Relaxed point defects in BiSbS3 (Pnma)

Each is one defect in a periodic cell, named by the atoms that it adds and removes. Nearby atoms may have rearranged, and its site needn't be the most stable one. Unless it was free, the lattice is the bulk crystal's, which may come from another functional.

Ta in place of one Bi atom (Bi11S36Sb12Ta, charge +1, atomic moments summing to 0.7 μB), loosely relaxed in HSE06:
60
Lattice="0 0 11.1336 11.3212 0 0 0 11.7961 0" pbc="T T T"
Sb 7.381 3.158 0.354
Sb 7.391 7.017 0.44
Sb 7.509 10.939 0.47
S 1.364 6.842 0.635
S 1.103 2.751 0.785
S 1.148 10.931 0.796
S 5.123 6.928 1.349
S 5.219 2.93 1.44
S 5.243 10.876 1.403
Bi 0.041 4.874 1.92
Bi 0.038 8.861 1.873
Ta 11.156 0.986 1.971
S 8.365 0.925 2.109
S 8.002 5.016 2.058
S 8.02 8.865 2.095
S 2.107 0.953 3.189
S 2.23 4.924 3.426
S 2.233 8.783 3.42
Bi 6.011 0.996 3.75
Bi 5.823 4.918 3.672
Bi 5.821 8.895 3.683
S 10.692 2.703 3.808
S 10.726 10.979 3.838
S 10.667 6.86 4.271
Sb 1.615 2.813 4.875
S 7.115 3.037 4.948
S 7.045 6.917 4.905
Sb 1.627 10.83 4.889
S 7.101 10.777 4.984
Sb 1.638 6.839 5.143
S 4.293 0.973 6.095
Sb 9.608 4.991 6.081
Sb 9.61 8.8 6.096
Sb 9.549 0.969 6.196
S 4.242 4.901 6.21
S 4.241 8.827 6.25
S 0.555 0.972 6.86
S 0.568 4.834 6.856
S 0.572 8.915 6.869
Bi 5.519 6.885 7.404
Bi 5.446 2.936 7.453
Bi 5.462 10.809 7.504
S 9.025 6.892 7.663
S 9 2.883 7.767
S 9.014 10.868 7.786
S 3.319 2.931 9.113
S 3.386 6.824 9.116
S 3.318 10.857 9.104
Bi 11.25 2.931 9.29
Bi 0.041 6.874 9.34
Bi 11.283 10.821 9.33
S 6.226 8.856 9.717
S 6.244 0.998 9.794
S 6.246 4.858 9.808
S 9.958 4.94 10.393
S 9.957 8.814 10.382
S 10.082 0.973 10.732
Sb 3.972 4.87 10.74
Sb 4.023 8.798 10.736
Sb 4.017 0.933 10.779

Ta in place of one Bi atom (Bi11S36Sb12Ta), relaxed in HSE06:
60
Lattice="0 0 11.1336 11.3212 0 0 0 11.7961 0" pbc="T T T"
S 10.03 1.517 0.43
Sb 7.378 6.859 0.437
Sb 7.339 10.837 0.508
Sb 7.321 2.927 0.563
S 1.383 6.878 0.623
S 1.2 10.987 0.659
S 1.555 2.828 0.816
S 5.034 2.989 1.45
S 5.101 6.892 1.39
S 5.075 10.792 1.398
Bi 11.297 4.857 1.669
Bi 11.298 8.92 1.66
Ta 0.338 0.996 2.079
S 7.961 4.922 2.134
S 7.989 8.867 2.106
S 7.81 0.978 2.226
S 2.465 0.936 3.216
S 2.284 8.83 3.271
S 2.292 5.09 3.355
Bi 5.658 0.996 3.723
Bi 5.739 4.935 3.682
Bi 5.781 8.874 3.697
S 10.783 11.108 3.652
S 10.931 2.721 3.765
S 10.697 6.903 4.106
Sb 1.655 10.92 4.813
S 6.938 2.962 4.942
S 7.005 6.914 4.923
Sb 1.736 3.213 4.957
Sb 1.718 7.053 4.968
S 6.976 10.86 4.958
Sb 9.637 8.417 5.848
Sb 9.644 4.659 6.11
Sb 9.533 0.953 6.178
S 4.205 8.835 6.235
S 4.177 0.949 6.326
S 4.217 4.888 6.261
S 0.623 0.94 6.636
S 0.683 4.742 6.696
S 0.523 8.92 6.679
Bi 5.483 2.915 7.47
Bi 5.45 6.876 7.489
Bi 5.494 10.805 7.458
S 9.101 6.627 7.558
S 9.14 2.864 7.792
S 9.069 11.109 7.904
Bi 0.2 11.047 8.949
S 3.305 2.947 9.099
S 3.327 6.891 9.095
S 3.316 10.828 9.098
Bi 0.015 6.899 9.396
Bi 0.209 2.401 9.627
S 6.203 0.992 9.789
S 6.217 4.923 9.79
S 6.212 8.861 9.797
S 10.042 8.921 10.307
S 9.92 5.095 10.52
Sb 3.941 0.97 10.699
Sb 3.975 4.914 10.752
Sb 3.975 8.821 10.768

Ta in place of one Bi atom (Bi11S36Sb12Ta, charge -1, atomic moments summing to 0.7 μB), relaxed in HSE06:
60
Lattice="0 0 11.1336 11.3212 0 0 0 11.7961 0" pbc="T T T"
S 10.134 0.865 0.114
Sb 7.36 6.9 0.428
Sb 7.349 2.96 0.502
Sb 7.42 10.858 0.504
S 1.447 6.799 0.652
S 1.487 10.789 0.744
S 1.434 2.914 0.819
S 5.068 3.003 1.386
S 5.104 6.902 1.364
S 5.112 10.825 1.376
Bi 0.01 8.877 1.684
Ta 0.406 0.878 1.867
Bi 0.048 4.856 1.935
S 7.938 4.932 2.122
S 7.96 8.877 2.111
S 7.858 1.026 2.186
S 2.467 0.877 3.287
S 2.309 8.737 3.402
S 2.271 5.069 3.461
Bi 5.656 0.991 3.635
S 10.901 2.589 3.637
Bi 5.709 4.973 3.628
S 10.844 11.032 3.64
Bi 5.743 8.912 3.69
S 10.685 6.985 4.239
S 6.916 2.991 4.87
S 6.996 6.929 4.88
Sb 1.627 10.787 4.886
S 6.981 10.879 4.905
Sb 1.631 2.821 5.006
Sb 1.708 6.923 5.074
Sb 9.497 4.715 6.019
Sb 9.656 8.478 5.997
Sb 9.508 1.014 6.195
S 4.22 0.98 6.296
S 4.239 4.926 6.258
S 4.264 8.855 6.255
S 0.539 4.626 6.617
S 0.58 1.011 6.7
S 0.498 9.012 6.882
Bi 5.578 2.949 7.366
Bi 5.548 6.882 7.428
Bi 5.545 10.831 7.461
S 9.095 6.601 7.589
S 8.957 2.964 7.707
S 8.94 11.168 7.914
S 3.379 6.933 9.049
S 3.37 2.967 9.074
S 3.353 10.834 9.059
Bi 0.322 6.463 9.446
Bi 11.12 10.962 9.415
Bi 0.488 3.412 9.452
S 6.219 1.013 9.777
S 6.235 4.952 9.774
S 6.257 8.881 9.775
S 9.978 8.953 10.437
S 9.873 4.903 10.614
Sb 3.977 0.986 10.691
Sb 3.97 4.976 10.698
Sb 3.994 8.915 10.697

Ta in place of one Bi atom (Bi11S36Sb12Ta, charge -2), relaxed in HSE06:
60
Lattice="0 0 11.1336 11.3212 0 0 0 11.7961 0" pbc="T T T"
S 10.094 0.963 0.135
Sb 7.359 2.949 0.522
S 1.578 6.809 0.501
Sb 7.441 6.916 0.5
Sb 7.4 10.866 0.491
S 1.438 10.833 0.649
S 1.507 2.807 0.797
S 5.069 2.998 1.393
S 5.142 6.89 1.352
S 5.11 10.793 1.38
Bi 11.134 8.505 1.606
Ta 0.419 0.808 1.751
Bi 11.303 5.182 1.873
S 7.963 8.86 2.131
S 7.834 1.01 2.196
S 7.941 4.926 2.151
S 2.479 0.795 3.24
S 2.332 8.729 3.342
S 2.27 5.245 3.479
S 10.775 11.017 3.464
S 10.883 2.629 3.568
Bi 5.677 4.981 3.636
Bi 5.645 0.986 3.661
Bi 5.715 8.894 3.718
S 10.663 7.22 4.473
Sb 1.574 10.767 4.658
S 6.912 2.987 4.852
S 7.009 6.919 4.878
S 6.988 10.866 4.897
Sb 1.508 2.816 5.008
Sb 1.747 6.983 5.099
Sb 9.492 4.777 5.963
Sb 9.5 1.066 6.179
S 4.232 0.959 6.299
S 4.279 4.911 6.275
Sb 9.651 8.541 6.327
S 4.311 8.843 6.268
S 0.536 4.642 6.554
S 0.564 1.063 6.686
S 0.465 9.077 7.265
Bi 5.6 2.926 7.394
Bi 5.604 6.859 7.443
Bi 5.576 10.832 7.472
S 8.943 3.022 7.651
S 9.059 6.503 7.682
S 8.88 11.304 7.954
S 3.429 6.921 9.026
S 3.406 2.937 9.063
S 3.368 10.831 9.051
Bi 0.398 6.342 9.343
Bi 11.121 10.894 9.391
Bi 0.473 3.287 9.563
S 6.278 4.918 9.74
S 6.231 1.002 9.809
S 6.287 8.88 9.771
S 9.91 8.88 10.404
S 9.922 4.875 10.638
Sb 3.95 0.989 10.711
Sb 4.024 4.959 10.674
Sb 4.021 8.92 10.683

Ti in place of one Bi atom (Bi11S36Sb12Ti, charge +1), relaxed in r2SCAN+rVV10:
60
Lattice="0 0 11.1336 11.3212 0 0 0 11.7961 0" pbc="T T T"
Sb 7.372 2.941 0.469
Sb 7.361 6.906 0.451
Sb 7.38 10.871 0.46
S 1.335 6.86 0.702
S 1.14 2.681 0.816
S 1.097 11.052 0.808
S 5.088 2.971 1.419
S 5.094 6.896 1.442
S 5.094 10.819 1.413
Bi 11.312 4.833 1.894
Bi 11.309 8.9 1.907
S 8.045 1 2.115
S 8.024 4.917 2.124
S 8.03 8.869 2.117
Ti 0.653 0.967 2.356
S 2.602 0.963 3.445
S 2.331 4.888 3.384
S 2.321 8.845 3.383
Bi 5.818 1.008 3.7
Bi 5.775 4.932 3.683
Bi 5.781 8.878 3.682
S 10.893 2.679 3.942
S 10.891 11.068 3.948
S 10.766 6.869 4.089
S 7.028 6.911 4.939
S 7.069 10.84 4.948
S 7.064 2.98 4.951
Sb 1.736 6.856 5.037
Sb 1.751 3.052 5.13
Sb 1.755 10.679 5.125
Sb 9.641 0.983 5.976
Sb 9.587 4.969 5.963
Sb 9.582 8.772 5.974
S 4.218 4.871 6.228
S 4.215 8.863 6.216
S 4.267 0.97 6.279
S 0.609 4.863 6.776
S 0.6 8.876 6.798
S 0.584 0.977 6.945
Bi 5.536 2.936 7.488
Bi 5.473 6.871 7.478
Bi 5.531 10.805 7.477
S 9.013 3.024 7.6
S 9.054 6.868 7.606
S 8.996 10.741 7.599
S 3.271 2.958 9.069
S 3.263 6.894 9.058
S 3.271 10.815 9.068
Bi 11.15 2.862 9.244
Bi 11.149 10.881 9.208
Bi 0.051 6.877 9.382
S 6.19 0.987 9.783
S 6.184 4.95 9.756
S 6.189 8.828 9.768
S 9.728 0.975 10.279
S 9.944 4.942 10.445
S 9.946 8.818 10.429
Sb 3.901 0.98 10.717
Sb 3.92 4.902 10.734
Sb 3.922 8.868 10.743

Ti in place of one Bi atom (Bi11S36Sb12Ti, charge -1), loosely relaxed in r2SCAN+rVV10:
60
Lattice="0 0 11.1336 11.3212 0 0 0 11.7961 0" pbc="T T T"
S 9.947 1.463 0.378
Sb 7.416 6.863 0.446
Sb 7.357 10.843 0.505
Sb 7.372 2.899 0.563
S 1.404 6.879 0.605
S 1.202 11.015 0.677
S 1.505 2.806 0.779
S 5.096 6.894 1.406
S 5.06 10.787 1.421
S 5.025 2.989 1.466
Bi 11.305 4.878 1.737
Bi 11.318 8.922 1.734
Ti 0.283 1.037 2.034
S 8.004 8.863 2.134
S 7.992 4.916 2.161
S 7.801 0.969 2.271
S 2.413 0.998 3.243
S 2.342 4.98 3.321
S 2.331 8.814 3.26
Bi 5.585 1.004 3.713
Bi 5.693 4.943 3.698
Bi 5.716 8.858 3.7
S 10.811 11.074 3.705
S 10.858 2.756 3.798
S 10.693 6.896 4.091
Sb 1.735 3.024 4.945
S 6.948 2.955 4.931
S 7.016 6.915 4.924
Sb 1.705 10.878 4.859
Sb 1.703 6.928 4.981
S 6.969 10.853 4.951
Sb 9.642 8.701 5.964
Sb 9.58 0.954 6.058
Sb 9.653 4.799 6.073
S 4.209 8.841 6.241
S 4.187 0.967 6.328
S 4.237 4.891 6.267
S 0.658 0.943 6.646
S 0.666 4.805 6.744
S 0.614 8.896 6.717
Bi 5.549 10.805 7.439
Bi 5.569 2.923 7.475
Bi 5.528 6.876 7.474
S 9.046 6.805 7.593
S 9.078 2.836 7.74
S 9.095 10.937 7.747
S 3.316 6.896 9.046
S 3.3 2.958 9.058
S 3.29 10.836 9.071
Bi 0.241 10.984 9.073
Bi 0.009 6.896 9.37
Bi 0.122 2.41 9.6
S 6.225 0.994 9.772
S 6.232 4.925 9.754
S 6.214 8.872 9.783
S 10.002 8.933 10.346
S 9.915 5.057 10.49
Sb 3.922 1.002 10.707
Sb 3.957 4.915 10.732
Sb 3.938 8.815 10.761

Ti in place of one Bi atom (Bi11S36Sb12Ti, charge -3), loosely relaxed in r2SCAN+rVV10:
60
Lattice="0 0 11.1336 11.3212 0 0 0 11.7961 0" pbc="T T T"
Sb 7.339 3.008 0.498
Sb 7.47 6.957 0.466
S 1.504 10.547 0.58
Sb 7.464 10.843 0.575
S 1.385 6.732 0.658
S 1.331 2.83 0.881
S 5.106 6.934 1.332
S 5.036 2.993 1.384
S 5.113 10.866 1.377
Ti 0.524 0.555 1.597
Bi 11.174 4.934 1.778
Bi 11.113 8.87 1.788
S 7.889 1.073 2.191
S 7.912 4.972 2.172
S 8.008 8.868 2.157
S 2.388 0.993 3.158
S 10.696 11.205 3.171
S 2.274 8.645 3.321
S 2.192 4.986 3.511
Bi 5.651 1.054 3.677
Bi 5.634 5.082 3.759
Bi 5.151 9.286 3.889
S 10.612 2.968 4.193
S 10.621 6.96 4.307
Sb 2.549 10.801 4.697
S 6.941 3.065 4.904
S 6.983 10.917 4.915
S 6.952 6.952 4.958
Sb 1.553 2.998 5.162
Sb 1.631 6.868 5.155
Sb 9.544 4.673 5.978
Sb 9.496 0.911 6.105
Sb 9.639 8.662 6.209
S 4.251 1.012 6.299
S 4.213 4.948 6.284
S 4.248 8.823 6.404
S 0.529 0.89 6.754
S 0.554 4.767 6.891
S 0.566 8.891 7.095
Bi 5.693 6.841 7.415
Bi 5.625 2.987 7.461
Bi 5.641 10.895 7.535
S 8.951 2.801 7.693
S 8.975 6.828 7.76
S 8.967 10.977 7.89
S 3.297 3.02 9.042
S 3.329 6.935 9.047
S 3.345 10.855 9.002
Bi 0.091 10.988 9.157
Bi 11.297 6.811 9.397
Bi 0.436 2.416 9.58
S 6.206 1.056 9.699
S 6.235 4.935 9.748
S 6.304 8.893 9.724
S 9.996 8.856 10.425
Sb 3.884 1.084 10.644
S 9.866 4.953 10.563
Sb 4.019 8.887 10.669
Sb 3.957 5.094 10.767
S 10.078 0.856 11.035

Ti in place of one Bi atom (Bi11S36Sb12Ti, charge -2, atomic moments summing to 0.8 μB), loosely relaxed in r2SCAN+rVV10:
60
Lattice="0 0 11.1336 11.3212 0 0 0 11.7961 0" pbc="T T T"
S 9.867 1.438 0.303
Sb 7.437 6.847 0.437
Sb 7.37 10.838 0.511
Sb 7.412 2.875 0.568
S 1.408 6.882 0.574
S 1.24 10.955 0.643
S 1.479 2.873 0.729
S 5.095 6.898 1.393
S 5.06 10.798 1.416
S 5.01 2.99 1.469
Bi 11.318 4.888 1.73
Bi 0.004 8.929 1.743
Ti 0.323 1.043 1.979
S 7.997 8.872 2.145
S 7.992 4.926 2.17
S 7.808 0.967 2.27
S 2.444 0.968 3.307
S 2.349 4.997 3.323
S 2.335 8.792 3.271
Bi 5.556 1.016 3.694
Bi 5.687 4.945 3.681
Bi 5.711 8.868 3.697
S 10.814 11.019 3.747
S 10.869 2.778 3.802
S 10.69 6.899 4.11
Sb 1.725 3.016 4.946
S 6.937 2.961 4.906
S 7.004 6.922 4.909
Sb 1.7 10.867 4.885
S 6.96 10.866 4.935
Sb 1.697 6.917 4.993
Sb 9.632 8.691 5.933
Sb 9.567 0.939 6.004
Sb 9.63 4.772 6.058
S 4.209 8.846 6.248
S 4.206 0.973 6.334
S 4.244 4.901 6.27
S 0.641 0.952 6.633
S 0.631 4.802 6.771
S 0.582 8.868 6.752
Bi 5.566 10.802 7.429
Bi 5.589 2.935 7.468
Bi 5.536 6.881 7.474
S 9.026 6.787 7.573
S 9.058 2.826 7.712
S 9.111 10.951 7.726
S 3.328 2.963 9.043
S 3.312 6.909 9.035
S 3.303 10.858 9.059
Bi 0.259 10.999 9.105
Bi 11.275 6.915 9.384
Bi 0.084 2.388 9.597
S 6.227 1.005 9.784
S 6.227 4.949 9.757
S 6.209 8.88 9.779
S 9.96 8.95 10.351
S 9.867 5.087 10.512
Sb 3.914 1.024 10.714
Sb 3.943 4.918 10.734
Sb 3.92 8.832 10.742

Ti in place of one Bi atom (Bi11S36Sb12Ti, atomic moments summing to 0.8 μB), relaxed in r2SCAN+rVV10:
60
Lattice="0 0 11.1336 11.3212 0 0 0 11.7961 0" pbc="T T T"
Sb 7.359 6.898 0.428
Sb 7.368 2.937 0.474
Sb 7.367 10.847 0.466
S 1.402 6.876 0.622
S 1.357 10.853 0.738
S 1.362 2.923 0.766
S 5.074 2.969 1.402
S 5.091 6.883 1.394
S 5.077 10.812 1.397
Ti 0.35 0.979 1.873
Bi 0.045 4.888 1.915
Bi 0.047 8.895 1.851
S 7.955 0.993 2.144
S 8.013 4.915 2.109
S 8.011 8.854 2.101
S 2.426 1.014 3.283
S 2.313 5.026 3.425
S 2.314 8.798 3.395
Bi 5.711 0.997 3.67
Bi 5.763 4.931 3.688
Bi 5.757 8.87 3.696
S 10.839 2.765 3.836
S 10.823 11.084 3.761
S 10.708 6.931 4.276
S 7.018 2.961 4.926
S 7.06 6.912 4.91
S 7.029 10.849 4.919
Sb 1.698 10.913 4.903
Sb 1.711 2.93 4.976
Sb 1.729 6.924 5.129
Sb 9.623 8.743 6.043
Sb 9.577 0.981 6.082
Sb 9.623 4.874 6.089
S 4.213 0.955 6.249
S 4.241 4.902 6.221
S 4.245 8.831 6.215
S 0.596 0.997 6.844
S 0.61 4.81 6.898
S 0.569 8.965 6.93
Bi 5.52 2.927 7.444
Bi 5.544 6.87 7.446
Bi 5.536 10.807 7.444
S 9.022 6.846 7.657
S 9.002 2.896 7.75
S 8.978 10.945 7.767
S 3.272 2.95 9.038
S 3.3 6.886 9.018
S 3.28 10.803 9.03
Bi 0.077 6.898 9.319
Bi 11.25 10.87 9.287
Bi 11.304 2.935 9.392
S 6.193 0.978 9.748
S 6.208 4.915 9.73
S 6.212 8.844 9.742
S 9.971 4.955 10.429
S 9.959 8.851 10.387
Sb 3.914 0.954 10.695
Sb 3.934 4.903 10.707
Sb 3.925 8.834 10.706
S 10.128 1.02 10.854

Ti in place of one Bi atom (Bi11S36Sb12Ti, charge +2, atomic moments summing to 0.7 μB), relaxed in r2SCAN+rVV10:
60
Lattice="0 0 11.1336 11.3212 0 0 0 11.7961 0" pbc="T T T"
Sb 7.363 6.91 0.43
Sb 7.375 2.949 0.477
Sb 7.374 10.867 0.467
S 1.324 6.86 0.724
S 1.065 2.649 0.819
S 1.031 11.065 0.819
S 5.097 2.972 1.43
S 5.099 6.893 1.43
S 5.098 10.825 1.425
Bi 11.279 4.826 1.887
Bi 11.271 8.897 1.898
S 8.08 1.003 2.111
S 8.03 4.917 2.113
S 8.033 8.87 2.108
Ti 0.61 0.968 2.407
S 2.592 0.963 3.438
S 2.316 4.905 3.383
S 2.301 8.838 3.378
Bi 5.836 1.003 3.702
Bi 5.785 4.927 3.694
Bi 5.787 8.88 3.694
S 10.889 2.689 3.961
S 10.881 11.061 3.974
S 10.734 6.874 4.144
S 7.048 6.912 4.944
S 7.081 2.98 4.959
Sb 1.742 6.864 5.021
S 7.089 10.834 4.955
Sb 1.764 3.058 5.125
Sb 1.762 10.678 5.123
Sb 9.648 0.978 5.98
Sb 9.602 4.976 5.991
Sb 9.591 8.765 6.013
S 4.221 4.875 6.222
S 4.217 8.858 6.212
S 4.275 0.97 6.264
S 0.62 4.853 6.807
S 0.608 8.888 6.828
S 0.6 0.979 6.947
Bi 5.538 2.935 7.483
Bi 5.485 6.873 7.467
Bi 5.535 10.807 7.472
S 9.015 2.977 7.635
S 9.062 6.863 7.635
S 9.005 10.797 7.636
S 3.269 2.954 9.071
S 3.273 6.89 9.068
S 3.269 10.812 9.071
Bi 11.223 2.919 9.157
Bi 11.231 10.842 9.151
Bi 0.078 6.883 9.397
S 6.178 0.978 9.771
S 6.184 4.941 9.76
S 6.192 8.832 9.772
S 9.842 0.987 10.303
S 9.967 4.935 10.428
S 9.967 8.836 10.41
Sb 3.897 0.976 10.71
Sb 3.927 4.909 10.748
Sb 3.925 8.851 10.749

Ti in place of one Bi atom (Bi11S36Sb12Ti, charge +1), loosely relaxed in HSE06:
60
Lattice="0 0 11.1336 11.3212 0 0 0 11.7961 0" pbc="T T T"
Sb 7.335 6.913 0.448
Sb 7.348 2.952 0.464
Sb 7.351 10.872 0.455
S 1.317 6.86 0.71
S 1.128 2.669 0.844
S 1.081 11.058 0.835
S 5.101 2.97 1.405
S 5.101 6.896 1.423
S 5.104 10.821 1.4
Bi 0.029 4.82 1.899
Bi 0.024 8.907 1.915
S 8.006 1.001 2.086
S 7.998 4.915 2.088
S 8.004 8.871 2.084
Ti 0.669 0.963 2.387
S 2.297 4.896 3.411
S 2.291 8.839 3.409
S 2.592 0.962 3.459
Bi 5.852 1.009 3.694
Bi 5.824 4.931 3.671
Bi 5.829 8.88 3.671
S 10.901 2.671 3.951
S 10.899 11.072 3.962
S 10.778 6.87 4.098
S 7.058 2.98 4.944
S 7.022 6.911 4.934
S 7.062 10.842 4.942
Sb 1.712 6.855 5.036
Sb 1.719 3.063 5.123
Sb 1.725 10.666 5.118
Sb 9.667 0.985 5.98
Sb 9.605 4.972 5.953
Sb 9.603 8.776 5.969
S 4.218 4.867 6.234
S 4.215 8.863 6.226
S 4.274 0.968 6.282
S 0.603 4.856 6.748
S 0.596 8.887 6.771
S 0.576 0.979 6.932
Bi 5.491 2.934 7.494
Bi 5.411 6.87 7.485
Bi 5.488 10.806 7.485
S 9.045 3.031 7.564
S 9.113 6.869 7.57
S 9.03 10.737 7.562
S 3.304 2.951 9.099
S 3.281 6.891 9.104
S 3.305 10.816 9.101
Bi 11.122 2.861 9.239
Bi 11.124 10.889 9.208
Bi 0.022 6.881 9.413
S 6.184 0.985 9.797
S 6.183 4.947 9.773
S 6.188 8.827 9.783
S 9.713 0.977 10.257
S 9.952 4.939 10.443
S 9.954 8.829 10.427
Sb 3.928 0.976 10.725
Sb 3.952 4.894 10.734
Sb 3.953 8.861 10.741

Ti in place of one Bi atom (Bi11S36Sb12Ti, atomic moments summing to 0.9 μB), relaxed in HSE06:
60
Lattice="0 0 11.1336 11.3212 0 0 0 11.7961 0" pbc="T T T"
Sb 7.334 6.91 0.43
Sb 7.346 2.952 0.467
Sb 7.343 10.853 0.458
S 1.382 6.88 0.616
S 1.35 10.847 0.725
S 1.346 2.924 0.755
S 5.087 2.968 1.382
S 5.094 6.887 1.377
S 5.087 10.821 1.378
Ti 0.347 0.972 1.914
Bi 0.097 4.88 1.91
Bi 0.104 8.908 1.865
S 7.944 0.998 2.104
S 7.985 4.917 2.077
S 7.98 8.863 2.071
S 2.405 1.004 3.331
S 2.288 8.796 3.43
S 2.276 5.024 3.457
Bi 5.758 1.002 3.669
Bi 5.81 4.933 3.674
Bi 5.804 8.876 3.682
S 10.833 11.066 3.8
S 10.837 2.776 3.855
S 10.712 6.928 4.293
S 7.016 2.966 4.915
S 7.052 6.916 4.901
Sb 1.68 10.909 4.916
S 7.022 10.854 4.908
Sb 1.674 2.917 4.983
Sb 1.699 6.919 5.129
Sb 9.652 8.71 6.029
Sb 9.589 0.988 6.097
Sb 9.649 4.884 6.089
S 4.251 4.897 6.225
S 4.256 8.832 6.221
S 4.231 0.958 6.254
S 0.588 1.001 6.824
S 0.603 4.819 6.895
S 0.56 8.947 6.919
Bi 5.486 2.933 7.457
Bi 5.49 6.869 7.457
Bi 5.501 10.804 7.455
S 9.05 6.834 7.631
S 9.036 2.904 7.722
S 9.007 10.946 7.724
S 3.311 2.944 9.067
S 3.323 6.886 9.053
S 3.322 10.806 9.061
Bi 0.038 6.901 9.328
Bi 11.204 10.867 9.278
Bi 11.264 2.942 9.379
S 6.197 0.979 9.764
S 6.204 4.92 9.751
S 6.206 8.841 9.764
S 9.961 4.955 10.417
S 9.947 8.854 10.383
Sb 3.946 0.949 10.694
Sb 3.959 4.891 10.706
Sb 3.951 8.833 10.706
S 10.128 1.013 10.814

Ti in place of one Bi atom (Bi11S36Sb12Ti, charge -1), relaxed in HSE06:
60
Lattice="0 0 11.1336 11.3212 0 0 0 11.7961 0" pbc="T T T"
Sb 7.386 6.821 0.432
S 10.002 1.501 0.458
Sb 7.349 10.815 0.513
Sb 7.35 2.887 0.572
S 1.401 6.872 0.599
S 1.211 11.009 0.64
S 1.543 2.827 0.794
S 5.039 2.987 1.449
S 5.103 6.895 1.386
S 5.074 10.797 1.391
Bi 0.011 4.85 1.694
Bi 0.038 8.963 1.7
Ti 0.348 1.02 2.075
S 7.953 4.917 2.138
S 7.981 8.874 2.113
S 7.796 0.97 2.237
S 2.442 0.953 3.226
S 2.306 8.815 3.274
S 2.302 5.077 3.351
S 10.803 11.098 3.647
Bi 5.619 1 3.705
Bi 5.72 4.939 3.674
Bi 5.771 8.876 3.685
S 10.917 2.736 3.76
S 10.69 6.916 4.118
Sb 1.643 10.985 4.821
S 6.921 2.962 4.92
Sb 1.704 3.176 4.945
S 7.002 6.917 4.902
S 6.957 10.869 4.946
Sb 1.711 7.047 4.966
Sb 9.649 8.441 5.851
Sb 9.641 4.648 6.08
Sb 9.539 0.935 6.157
S 4.215 8.832 6.249
S 4.188 0.961 6.332
S 4.233 4.898 6.268
S 0.627 0.95 6.626
S 0.662 4.743 6.693
S 0.521 8.886 6.707
Bi 5.505 2.921 7.472
S 9.095 6.626 7.532
Bi 5.479 6.878 7.482
Bi 5.511 10.805 7.45
S 9.106 2.85 7.756
S 9.087 11.104 7.894
Bi 0.218 11.031 9.02
S 3.324 2.959 9.09
S 3.345 6.889 9.084
S 3.325 10.836 9.092
Bi 11.309 6.906 9.419
Bi 0.156 2.381 9.675
S 6.207 0.998 9.785
S 6.227 4.933 9.797
S 6.214 8.868 9.796
S 10.022 8.933 10.323
S 9.899 5.103 10.539
Sb 3.94 0.973 10.699
Sb 3.973 4.904 10.747
Sb 3.97 8.81 10.757

Ti in place of one Bi atom (Bi11S36Sb12Ti, charge -2, atomic moments summing to 0.9 μB), relaxed in HSE06:
60
Lattice="0 0 11.1336 11.3212 0 0 0 11.7961 0" pbc="T T T"
S 9.891 1.421 0.344
Sb 7.39 6.8 0.435
Sb 7.338 10.804 0.511
Sb 7.355 2.859 0.561
S 1.418 6.862 0.56
S 1.26 10.947 0.617
S 1.502 2.876 0.74
S 5.016 2.993 1.44
S 5.091 6.905 1.374
S 5.054 10.805 1.381
Bi 0.028 4.87 1.691
Bi 0.075 8.952 1.727
Ti 0.32 1.027 2.011
S 7.939 4.931 2.142
S 7.965 8.883 2.117
S 7.774 0.971 2.236
S 2.43 0.953 3.289
S 2.325 8.777 3.291
S 2.306 5.059 3.352
Bi 5.578 1.019 3.691
Bi 5.699 4.959 3.66
Bi 5.75 8.882 3.662
S 10.815 11.013 3.715
S 10.887 2.781 3.794
S 10.707 6.914 4.136
S 6.906 2.976 4.89
Sb 1.687 3.108 4.946
S 6.988 6.932 4.889
S 6.935 10.882 4.928
Sb 1.651 10.972 4.865
Sb 1.723 6.999 4.985
Sb 9.682 8.498 5.889
Sb 9.545 0.915 6.107
Sb 9.641 4.681 6.053
S 4.21 0.979 6.34
S 4.252 4.913 6.276
S 4.234 8.846 6.257
S 0.628 0.959 6.615
S 0.641 4.754 6.712
S 0.556 8.856 6.758
Bi 5.542 10.811 7.434
Bi 5.542 2.936 7.468
S 9.056 6.658 7.536
Bi 5.503 6.887 7.483
S 9.074 2.847 7.696
S 9.114 11.076 7.856
S 3.348 2.979 9.069
S 3.351 6.906 9.062
S 3.34 10.861 9.078
Bi 0.262 11.012 9.085
Bi 11.258 6.903 9.403
Bi 0.107 2.357 9.663
S 6.21 1.022 9.802
S 6.228 4.954 9.792
S 6.208 8.89 9.79
S 9.997 8.936 10.341
S 9.857 5.108 10.549
Sb 3.925 1.014 10.695
Sb 3.963 4.926 10.734
Sb 3.957 8.837 10.738

Ti in place of one Bi atom (Bi11S36Sb12Ti, charge -3), relaxed in HSE06:
60
Lattice="0 0 11.1336 11.3212 0 0 0 11.7961 0" pbc="T T T"
Sb 7.306 3.021 0.493
Sb 7.453 6.972 0.461
S 1.505 10.517 0.544
Sb 7.432 10.82 0.598
S 1.378 6.727 0.664
S 1.317 2.839 0.939
S 5.106 6.914 1.293
S 5.036 2.993 1.362
S 5.121 10.875 1.397
Ti 0.556 0.522 1.567
Bi 11.187 4.944 1.767
Bi 11.149 8.895 1.758
S 7.879 4.977 2.138
S 7.974 8.843 2.128
S 7.88 1.081 2.157
S 2.39 0.93 3.109
S 10.672 11.221 3.068
S 2.25 8.664 3.338
S 2.155 5.032 3.551
Bi 5.689 1.076 3.65
Bi 5.678 5.07 3.76
Bi 5.138 9.335 3.901
S 10.606 2.968 4.199
S 10.627 7.002 4.346
Sb 2.572 10.812 4.673
S 6.942 3.071 4.893
S 6.956 10.944 4.893
S 6.971 6.905 4.971
Sb 1.634 6.889 5.132
Sb 1.486 3.055 5.22
Sb 9.545 4.598 5.947
Sb 9.492 0.918 6.173
Sb 9.658 8.556 6.198
S 4.266 0.998 6.3
S 4.226 4.944 6.301
S 4.282 8.82 6.41
S 0.511 0.945 6.789
S 0.539 4.766 6.859
S 0.526 8.895 7.119
Bi 5.712 6.831 7.371
Bi 5.579 2.972 7.48
Bi 5.612 10.908 7.555
S 8.957 2.835 7.667
S 9.025 6.759 7.746
S 8.948 11.057 7.919
S 3.373 10.844 9.018
S 3.331 2.995 9.051
S 3.384 6.957 9.063
Bi 0.019 10.974 9.155
Bi 11.263 6.81 9.421
S 6.188 1.04 9.714
Bi 0.513 2.345 9.66
S 6.233 4.929 9.748
S 6.311 8.905 9.748
S 9.985 8.848 10.425
Sb 3.885 1.089 10.62
S 9.862 4.996 10.606
Sb 4.045 8.873 10.651
Sb 4.007 5.141 10.77
S 10.103 0.844 11.029
